Relaxed surfaces of GeH2K2 (P-1)

Miller indices refer to the conventional cell with roughly a = 4.7 Å, b = 5.4 Å, c = 25.5 Å, alpha = 95.1°, beta = 89.3°, gamma = 93.1°. A slab's termination, or an adsorbate's site, needn't be the most stable one. Unless it was free, the lattice is the bulk crystal's, which may come from another functional.

A (1-10) slab (12 Ge, 24 H and 24 K atoms), relaxed in r2SCAN with the first 20 atoms held:
60
Lattice="6.8437 0 0 -1.4243 25.5647 0 0 0 25.6899" pbc="T T F"
H 4.784 21.536 11.399
H 2.083 2.535 11.602
H 1.746 23.468 11.841
H 5.896 4.453 12.043
K 0.607 20.822 12.415
K 4.745 1.756 12.631
K 3.826 17.75 12.669
Ge 3.893 21.371 12.704
K 0.396 14.643 12.788
Ge 3.006 23.786 12.781
Ge 1.204 2.336 12.909
K 3.814 11.479 12.902
Ge 0.317 4.75 12.986
K 0.384 8.371 13.02
K -0.535 24.366 13.059
K 3.604 5.3 13.275
H 5.158 21.669 13.647
H 2.464 2.654 13.849
H 2.127 23.586 14.088
H 6.27 4.585 14.291
H 2.267 21.667 7.861
H 6.193 2.517 8.068
H -1.277 23.12 8.221
H 2.71 4.06 8.406
Ge 1.14 21.225 8.902
K 0.842 17.601 9.026
K 4.594 20.569 8.967
K 1.734 1.448 9.136
Ge -0.003 23.52 9.115
Ge 5.112 2.168 9.185
Ge 4.008 4.499 9.248
K 4.089 14.489 9.305
K 3.997 8.076 9.385
K 0.582 11.317 9.432
K 3.334 24.133 9.459
K 0.475 5.012 9.702
H 2.144 21.464 10.129
H 6.174 2.488 10.346
H -0.788 23.13 10.454
H 3.233 4.245 10.626
H 0.977 21.876 15.064
H 4.998 2.992 15.236
H 4.88 23.633 15.344
H 2.066 4.657 15.56
K 3.735 21.11 15.987
K 0.876 1.988 16.231
K 3.628 14.805 16.258
K 0.213 18.046 16.305
K 0.121 11.633 16.385
Ge 0.202 21.623 16.442
Ge -0.902 23.953 16.505
Ge 4.213 2.602 16.575
K 2.476 24.674 16.554
K 6.46 5.553 16.722
K 3.368 8.521 16.664
Ge 3.07 4.897 16.788
H 1.501 22.061 17.283
H 5.488 3.001 17.469
H 4.861 23.605 17.622
H 1.943 4.454 17.829

A (01-2) slab (12 Ge, 24 H and 24 K atoms), relaxed in r2SCAN with the first 24 atoms held:
60
Lattice="4.7796 0 0 0.8108 26.9705 0 0 0 30.0544" pbc="T T F"
K 3.453 6.129 12.299
H 3.226 2.031 12.452
H 1.426 19.951 12.691
K 1.199 15.853 12.844
H 4.086 26.721 13.123
K 3.871 22.569 13.575
H 4.255 19.614 13.83
K 0.935 2.303 13.996
Ge 1.024 19.259 14.064
K 3.439 12.074 14.308
H 2.132 26.373 14.25
Ge 3.676 25.999 14.477
Ge 1.474 21.29 15.578
K 0.9 8.245 15.746
H 3.018 20.916 15.804
Ge 3.315 1.06 15.991
K 3.404 18.016 16.058
H 0.084 0.705 16.225
K 1.279 24.72 16.479
H 1.064 20.569 16.932
K 3.14 4.466 17.21
H 2.913 0.368 17.363
H 1.113 18.288 17.602
K 0.886 14.19 17.756
H 1.784 22.264 7.75
K 1.565 17.791 8.052
H 3.587 1.603 8.171
K 4.1 24.036 8.672
H 4.695 21.45 8.838
K 1.125 3.367 8.927
Ge 1.498 21.257 8.958
H 1.725 0.871 9.309
Ge 3.306 0.681 9.452
K 3.706 13.848 9.482
K 1.146 9.859 10.841
Ge 1.763 23.065 10.774
K 3.842 19.929 11.041
H 3.327 22.754 10.973
Ge 3.589 2.709 11.068
H 0.373 2.422 11.314
K 1.651 26.451 11.559
H 1.38 22.143 12.005
H 3.77 25.146 18.05
K 3.499 20.838 18.495
H 3.966 17.897 18.741
K 0.497 0.389 19.014
Ge 0.75 17.61 18.986
H 1.823 24.536 19.081
K 3.193 10.46 19.213
Ge 3.387 24.224 19.281
K 0.633 6.47 20.572
Ge 1.033 19.637 20.602
H 2.614 19.447 20.746
K 3.214 16.952 21.127
Ge 3.652 26.033 21.096
H 5.234 25.839 21.217
K 1.049 23.253 21.382
H 0.752 18.716 21.884
K 2.774 2.528 22.002
H 3.366 25.026 22.304
